Relaxed structures from a DFT study of P on Ge's site next to a vacancy of Si in SiGe (F-43m)

They can include metastable forms and reference structures, such as a clean host or a free molecule. Learned potentials proposed many of the starting structures, and made any amorphous part.

A periodic cell (Ge127PSi127, charge -1, net moment 2 μB), relaxed in DD-r2SCAN (7.7% exact exchange):
255
Lattice="-11.077 11.077 11.077 11.077 -11.077 11.077 11.077 11.077 -11.077" pbc="T T T"
Si 9.702 6.936 -6.912
Ge 8.325 5.544 -5.533
Ge 13.857 5.545 -5.532
Ge 11.083 8.319 -5.532
Ge 8.304 11.078 -5.54
Ge 5.531 13.849 -5.533
Si 15.236 4.152 -4.151
Si 6.926 6.922 -4.155
Si 12.465 6.927 -4.15
Si 9.69 9.698 -4.151
Si 6.92 12.463 -4.153
Si 9.702 4.164 -4.141
Ge 13.846 2.769 -2.768
Ge 5.538 5.535 -2.777
Ge 11.083 5.545 -2.758
Ge 8.307 8.308 -2.768
Ge 5.534 11.076 -2.77
Si 15.231 1.383 -1.383
Si 6.922 4.153 -1.387
Si 12.463 4.152 -1.379
Si 4.151 6.922 -1.39
Si 9.691 6.925 -1.379
Si 15.23 6.92 -1.385
Si 6.921 9.693 -1.383
Si 12.458 9.692 -1.385
Si 4.147 12.461 -1.383
Si 4.148 17.999 -1.387
Ge 0.005 2.772 -0.007
Ge 5.535 2.77 -0.001
Ge 11.075 2.766 0.001
Ge 16.615 2.771 0.001
Ge 2.76 5.548 0
Ge 8.304 5.537 0.001
Ge 13.846 5.538 0.002
Ge 5.534 8.307 -0.001
Ge 11.076 8.308 0.002
Ge 2.76 11.079 0.002
Ge 8.309 11.077 0.001
Ge 5.537 13.847 -0.003
Ge 2.76 16.612 0.001
Si 4.154 -1.384 1.383
Si 1.385 1.386 1.382
Si 6.923 1.385 1.385
Si 12.462 1.382 1.386
Si 18 1.384 1.385
Si 4.148 4.159 1.384
Si 9.691 4.153 1.386
Si 15.232 4.156 1.389
Si 1.366 6.94 1.381
Si 6.92 6.924 1.386
Si 12.464 6.926 1.387
Si 4.147 9.694 1.384
Si 9.694 9.694 1.388
Si 1.372 12.464 1.387
Si 6.922 12.462 1.385
Si 4.151 15.23 1.384
Si 1.383 17.999 1.388
Si -1.423 15.193 1.501
Ge 2.769 -2.769 2.77
Ge 8.309 -2.77 2.77
Ge -0.002 0.001 2.766
Ge 5.538 0 2.771
Ge 11.082 -0.007 2.772
Ge 16.612 -0.001 2.771
Ge -2.771 2.772 2.769
Ge 2.768 2.771 2.77
Ge 8.306 2.768 2.772
Ge 13.845 2.77 2.771
Ge -0.003 5.544 2.77
Ge 5.531 5.544 2.772
Ge 11.077 5.539 2.77
Ge 2.747 8.325 2.771
Ge 8.308 8.307 2.771
Ge -0.057 11.116 2.756
Ge 5.537 11.074 2.771
Ge 2.764 13.847 2.77
Ge 0.005 16.621 2.787
Ge -2.77 19.38 2.77
Si -1.394 6.934 4.145
Si 1.347 9.723 4.144
Si -1.423 12.578 4.116
Si -4.038 15.193 4.116
Si 4.159 -4.152 4.153
Si 9.695 -4.155 4.155
Si 1.386 -1.379 4.153
Si 6.926 -1.383 4.156
Si 12.471 -1.398 4.156
Si 17.999 -1.387 4.153
Si -1.386 1.386 4.153
Si 4.155 1.388 4.156
Si 9.694 1.381 4.158
Si 15.225 1.383 4.16
Si 1.383 4.158 4.155
Si 6.919 4.156 4.158
Si 12.46 4.155 4.158
Si 4.14 6.933 4.156
Si 9.693 6.922 4.158
Si 6.921 9.687 4.16
Si 4.151 12.461 4.153
Si 1.397 15.241 4.165
Ge 8.308 -5.538 5.539
Ge 5.54 -2.769 5.538
Ge 11.076 -2.768 5.545
Ge 16.615 -2.778 5.535
Ge 2.769 0.002 5.538
Ge 8.306 0.002 5.546
Ge 13.837 0 5.548
Ge 0 2.77 5.539
Ge 5.54 2.768 5.546
Ge 11.074 2.77 5.545
Ge -2.769 5.544 5.536
Ge 2.77 5.538 5.545
Ge 8.308 5.536 5.545
Ge 13.847 5.545 5.538
Ge -0.007 8.314 5.532
Ge 5.537 8.299 5.548
Ge 11.083 8.309 5.538
Ge -2.783 11.116 5.482
Ge 2.76 11.077 5.535
Ge 8.31 11.07 5.544
Ge 5.539 13.843 5.537
Ge 0.005 13.864 5.544
Si 9.695 -6.922 6.923
Si 6.925 -4.151 6.926
Si 12.466 -4.157 6.92
Si 4.153 -1.385 6.92
Si 9.689 -1.382 6.935
Si 15.228 -1.39 6.922
Si 1.387 1.387 6.926
Si 6.919 1.381 6.937
Si 12.443 1.381 6.941
Si 9.683 4.145 6.934
Si -1.384 4.158 6.923
Si 4.156 4.151 6.935
Si 15.217 4.155 6.933
Si -4.158 6.94 6.905
Si 1.381 6.928 6.92
Si 6.919 6.905 6.941
Si 12.458 6.92 6.928
Si -1.395 9.723 6.887
Si 4.148 9.69 6.922
Si 9.693 9.679 6.933
Si -4.152 12.464 6.912
Si 1.383 12.465 6.922
Si 6.924 12.459 6.924
Ge 8.309 -8.307 8.307
Ge 5.54 -5.539 8.308
Ge 11.076 -5.532 8.31
Ge 2.769 -2.768 8.309
Ge 8.296 -2.759 8.318
Ge 13.838 -2.766 8.311
Ge -0.001 0.002 8.308
Ge 5.527 -0.011 8.312
Ge 11.044 0.014 8.342
Ge -2.769 2.771 8.307
Ge 2.779 2.758 8.318
Ge 8.302 2.765 8.328
Ge 13.824 2.771 8.326
Ge -5.54 5.548 8.299
Ge 0.005 5.538 8.31
Ge 5.552 5.506 8.342
Ge 11.07 5.532 8.314
Ge -2.768 8.325 8.287
Ge 2.772 8.3 8.311
Ge 8.309 8.286 8.326
Ge -5.537 11.079 8.3
Ge -0.005 11.077 8.3
Ge 5.537 11.073 8.307
Ge -2.77 13.847 8.303
Si 6.926 -6.921 9.694
Si 12.471 -6.922 9.68
Si 9.689 -4.142 9.695
Si 6.925 -1.362 9.715
Si 12.447 -1.38 9.697
Si -1.383 1.388 9.694
Si 4.176 1.387 9.715
Si 12.424 4.144 9.724
Si -4.156 4.159 9.687
Si 1.396 4.151 9.696
Si -1.384 6.933 9.68
Si 4.157 6.909 9.697
Si 9.682 6.886 9.724
Si -4.155 9.694 9.687
Si 1.383 9.69 9.687
Si 6.922 9.686 9.694
Si 12.46 9.687 9.69
Si -6.923 12.461 9.687
Si -1.386 12.461 9.69
Si 9.613 1.356 9.757
Si 6.894 4.075 9.758
Ge 8.306 -5.531 11.08
Ge 5.527 -2.765 11.066
Ge 11.044 -2.735 11.091
Ge 2.772 -0.011 11.066
Ge 0.007 2.768 11.08
Ge 11.02 2.756 11.116
Ge -2.767 5.544 11.07
Ge 2.803 5.506 11.091
Ge 8.294 5.482 11.116
Ge -5.54 8.307 11.074
Ge 0.009 8.299 11.077
Ge 5.54 8.299 11.079
Ge 11.072 8.299 11.078
Ge -8.309 11.076 11.074
Ge -2.769 11.074 11.076
Ge 2.768 11.073 11.076
Ge 8.308 11.076 11.074
Ge 8.106 0.115 11.193
Ge 5.654 2.567 11.193
Si 9.613 -1.32 12.434
Si 4.218 4.075 12.434
Si 9.694 -6.92 12.458
Si 6.919 -4.14 12.458
Si 4.176 -1.362 12.464
Si 1.398 1.381 12.458
Si -1.382 4.156 12.458
Si -4.153 6.924 12.459
Si 1.401 6.905 12.458
Si 6.925 6.911 12.464
Si -1.38 9.687 12.461
Si 4.154 9.686 12.461
Si 9.691 9.69 12.461
Ge 5.654 0.116 13.644
Ge 5.54 -5.531 13.845
Ge 2.779 -2.759 13.835
Ge 8.302 -2.749 13.842
Ge 0.007 0.002 13.845
Ge -2.767 2.768 13.846
Ge 2.789 2.765 13.842
P 8.296 2.758 13.835
Ge -5.538 5.537 13.843
Ge 0.005 5.536 13.847
Ge 5.577 5.482 13.833
Ge 2.786 8.286 13.848
Si 6.919 -6.92 15.233
Si 4.156 -4.142 15.228
Si 1.396 -1.382 15.228
Si 6.894 -1.32 15.152
Si -1.382 1.381 15.233
Si 4.218 1.356 15.152
Si 1.395 4.145 15.222
Si -4.153 4.153 15.23
Si 4.184 6.886 15.221
Ge 5.551 -2.735 16.583
Ge 2.803 0.014 16.583
Ge 0.005 2.77 16.613
Ge 5.577 2.756 16.559
Ge 2.775 5.532 16.609
Si 4.157 -1.38 17.986
Si 1.401 1.381 17.982
Si 4.184 4.144 17.964
Ge 2.772 -2.766 19.378
Ge 0.009 -0.001 19.376
Ge 2.786 2.771 19.364
Si -1.38 1.383 20.764

A periodic cell (Ge127PSi127, net moment 1 μB), relaxed in r2SCAN:
255
Lattice="-11.0935 11.0935 11.0935 11.0935 -11.0935 11.0935 11.0935 11.0935 -11.0935" pbc="T T T"
Ge 11.085 11.094 -8.326
Si 9.714 6.944 -6.918
Si 6.932 9.703 -6.932
Si 12.473 9.709 -6.943
Ge 8.343 5.554 -5.526
Ge 13.877 5.551 -5.54
Ge 5.548 8.307 -5.549
Ge 11.097 8.331 -5.54
Ge 8.316 11.094 -5.547
Ge 5.54 13.869 -5.539
Si 15.258 4.158 -4.157
Si 6.935 6.934 -4.153
Si 12.48 6.934 -4.158
Si 9.704 9.712 -4.157
Si 6.931 12.481 -4.159
Si 9.719 4.173 -4.132
Si 4.148 15.253 -4.148
Ge 8.321 2.775 -2.765
Ge 13.869 2.774 -2.768
Ge 5.544 5.548 -2.772
Ge 11.101 5.555 -2.754
Ge 8.32 8.323 -2.768
Ge 13.865 8.319 -2.779
Ge 5.543 11.091 -2.775
Ge 5.544 16.641 -2.77
Ge 2.771 19.412 -2.768
Si 4.157 1.388 -1.384
Si 9.709 1.384 -1.382
Si 15.256 1.385 -1.384
Si 6.93 4.163 -1.382
Si 12.484 4.159 -1.378
Si 4.151 6.94 -1.386
Si 9.705 6.938 -1.378
Si 15.249 6.93 -1.391
Si 6.931 9.71 -1.384
Si 12.476 9.703 -1.391
Si 4.153 12.478 -1.386
Si 4.154 18.022 -1.382
Si 1.381 20.795 -1.382
Ge 2.768 -0.001 0.001
Ge 5.536 2.782 0.003
Ge 11.095 2.771 0.004
Ge 16.644 2.775 0.001
Ge 8.317 5.549 0.004
Ge 13.869 5.547 0.004
Ge 2.741 5.581 0.002
Ge 5.54 8.324 0.001
Ge 11.093 8.323 0.004
Ge 2.762 11.1 0.005
Ge 8.321 11.098 0.001
Ge 5.544 13.863 0
Ge 2.763 16.634 0.005
Ge -0.007 19.404 0.005
Si 1.382 1.389 1.385
Si 6.932 1.386 1.386
Si 12.485 1.383 1.387
Si 18.026 1.387 1.391
Si 4.14 4.18 1.386
Si 9.705 4.159 1.386
Si 15.259 4.163 1.389
Si 6.929 6.939 1.387
Si 12.479 6.933 1.387
Si 1.334 6.986 1.387
Si 4.151 9.712 1.388
Si 9.709 9.713 1.389
Si 1.372 12.487 1.389
Si 6.933 12.48 1.391
Si 4.155 15.247 1.386
Si 1.38 18.021 1.391
Si -1.428 15.213 1.508
Ge 5.544 -0.002 2.77
Ge 11.105 -0.011 2.772
Ge 16.637 -0.003 2.778
Ge -2.774 2.777 2.776
Ge 2.766 2.78 2.77
Ge 8.319 2.773 2.771
Ge 13.872 2.773 2.771
Ge 11.092 5.546 2.773
Ge -0.011 5.56 2.774
Ge 5.535 5.559 2.772
Ge 2.744 8.347 2.775
Ge 8.319 8.326 2.771
Ge 5.543 11.091 2.778
Ge -0.068 11.153 2.767
Ge 2.766 13.867 2.777
Ge 0.002 16.643 2.797
Ge 5.547 16.633 2.767
Ge -2.774 19.407 2.777
Ge 2.769 19.41 2.772
Si -1.425 12.604 4.143
Si -4.037 15.216 4.143
Si 6.937 -1.389 4.153
Si 12.493 -1.403 4.159
Si -1.388 1.387 4.162
Si 4.157 1.391 4.153
Si 9.712 1.382 4.153
Si 15.249 1.387 4.166
Si -4.163 4.164 4.165
Si 1.382 4.168 4.159
Si 6.928 4.166 4.153
Si 12.486 4.163 4.155
Si 4.143 6.947 4.159
Si 9.709 6.941 4.155
Si -1.398 6.954 4.152
Si 1.341 9.742 4.151
Si 6.933 9.703 4.166
Si 4.155 12.479 4.162
Si 1.397 15.262 4.175
Si 4.162 18.021 4.151
Ge 8.322 -5.544 5.549
Ge 5.547 -2.782 5.529
Ge 11.095 -2.774 5.548
Ge 2.764 0.001 5.529
Ge 8.319 0.001 5.539
Ge 0.002 2.776 5.549
Ge 5.548 2.773 5.539
Ge 11.099 2.774 5.535
Ge 2.772 5.549 5.548
Ge 13.867 5.55 5.549
Ge -2.773 5.557 5.546
Ge 8.32 5.553 5.535
Ge -5.546 8.334 5.549
Ge -0.008 8.33 5.545
Ge 11.096 8.321 5.549
Ge -2.782 11.137 5.514
Ge 2.76 11.095 5.545
Ge -5.504 13.859 5.514
Ge 5.546 13.864 5.547
Ge 13.859 -0.003 5.555
Ge 5.543 8.313 5.555
Ge 8.322 11.087 5.554
Ge 0.006 13.89 5.568
Si 9.71 -6.929 6.934
Si 6.929 -4.153 6.934
Si 12.483 -4.161 6.933
Si 4.143 -1.403 6.897
Si 9.701 -1.381 6.935
Si 15.248 -1.393 6.933
Si 1.393 1.383 6.934
Si 6.93 1.384 6.926
Si 12.463 1.39 6.944
Si -1.383 4.164 6.934
Si 4.165 4.155 6.935
Si 9.715 4.169 6.909
Si -4.16 6.938 6.935
Si 1.385 6.937 6.933
Si 6.936 6.917 6.944
Si 12.479 6.933 6.938
Si -6.933 9.707 6.942
Si -1.393 9.735 6.911
Si 4.153 9.702 6.933
Si 9.706 9.695 6.945
Si -4.159 12.482 6.942
Si 1.386 12.482 6.94
Si 6.934 12.478 6.935
Si -6.906 15.248 6.911
Ge 8.322 -8.319 8.319
Ge 5.548 -5.547 8.32
Ge 11.089 -5.533 8.325
Ge 8.311 -2.756 8.324
Ge 13.852 -2.767 8.326
Ge -0.001 0.002 8.32
Ge 5.519 -0.027 8.27
Ge 11.062 0.011 8.339
Ge -2.773 2.776 8.319
Ge 2.79 2.765 8.324
Ge 8.334 2.788 8.286
Ge 13.845 2.774 8.338
Ge 0.013 5.543 8.325
Ge 5.557 5.516 8.339
Ge 11.089 5.543 8.322
Ge -2.768 8.333 8.31
Ge 2.779 8.306 8.326
Ge 8.32 8.299 8.338
Ge -5.546 11.095 8.327
Ge 0 11.091 8.322
Ge 5.544 11.09 8.319
Ge 11.094 11.091 8.323
Ge -8.308 13.872 8.31
Si 9.705 -9.706 9.708
Si 6.937 -6.93 9.707
Si 12.481 -6.924 9.701
Si 9.692 -4.137 9.714
Si 6.899 -1.359 9.701
Si 12.456 -1.371 9.715
Si -1.384 1.391 9.707
Si 4.187 1.353 9.701
Si 9.642 1.401 9.731
Si 1.409 4.146 9.714
Si 6.947 4.096 9.731
Si -4.16 4.159 9.708
Si 12.446 4.155 9.734
Si -1.378 6.935 9.701
Si 4.175 6.91 9.715
Si 9.701 6.9 9.734
Si -4.159 9.704 9.71
Si 1.392 9.698 9.707
Si 6.93 9.701 9.707
Ge 11.094 -8.315 11.089
Ge 8.315 -5.538 11.098
Ge 5.533 -2.772 11.082
Ge 11.007 -2.686 11.107
Ge 2.774 -0.013 11.082
Ge 8.05 0.211 11.11
Ge 5.757 2.504 11.11
Ge 0.008 2.769 11.098
Ge 11.04 2.77 11.133
Ge -2.769 5.548 11.089
Ge 2.86 5.46 11.107
Ge 8.316 5.494 11.133
Ge -5.548 8.316 11.094
Ge 0.033 8.288 11.095
Ge 5.552 8.31 11.098
Ge -2.765 11.084 11.096
Ge 2.777 11.088 11.095
Ge 8.315 11.091 11.093
Si 9.705 -6.927 12.479
Si 6.925 -4.145 12.478
Si 4.162 -1.383 12.478
Si 9.55 -1.238 12.469
Si 1.401 1.379 12.478
Si 4.308 4.004 12.469
Si -1.381 4.158 12.479
Si -4.158 6.929 12.478
Si 1.438 6.881 12.481
Si 6.939 6.919 12.482
Si -6.937 9.704 12.478
Si -1.367 9.687 12.479
Si 4.164 9.698 12.481
Si 9.7 9.703 12.48
Ge 5.57 0.024 13.8
Ge 5.549 -5.54 13.869
Ge 2.772 -2.773 13.869
Ge 8.299 -2.742 13.863
Ge 0.006 0.003 13.869
Ge -2.77 2.773 13.87
Ge 2.804 2.753 13.863
P 8.303 2.757 13.869
Ge 0.013 5.536 13.867
Ge 5.605 5.479 13.861
Ge -2.768 8.314 13.863
Ge 2.799 8.291 13.869
Si 6.913 -1.352 15.235
Si 4.194 1.367 15.235
Si 1.406 4.149 15.245
Si 4.194 6.889 15.244
Si 4.163 -4.152 15.257
Si 1.394 -1.383 15.257
Si -1.383 1.385 15.259
Si -4.16 4.16 15.255
Si -1.38 6.93 15.252
Ge 2.787 0.001 16.643
Ge 0.01 2.774 16.639
Ge 2.782 5.539 16.638
Si 1.391 1.387 18.029
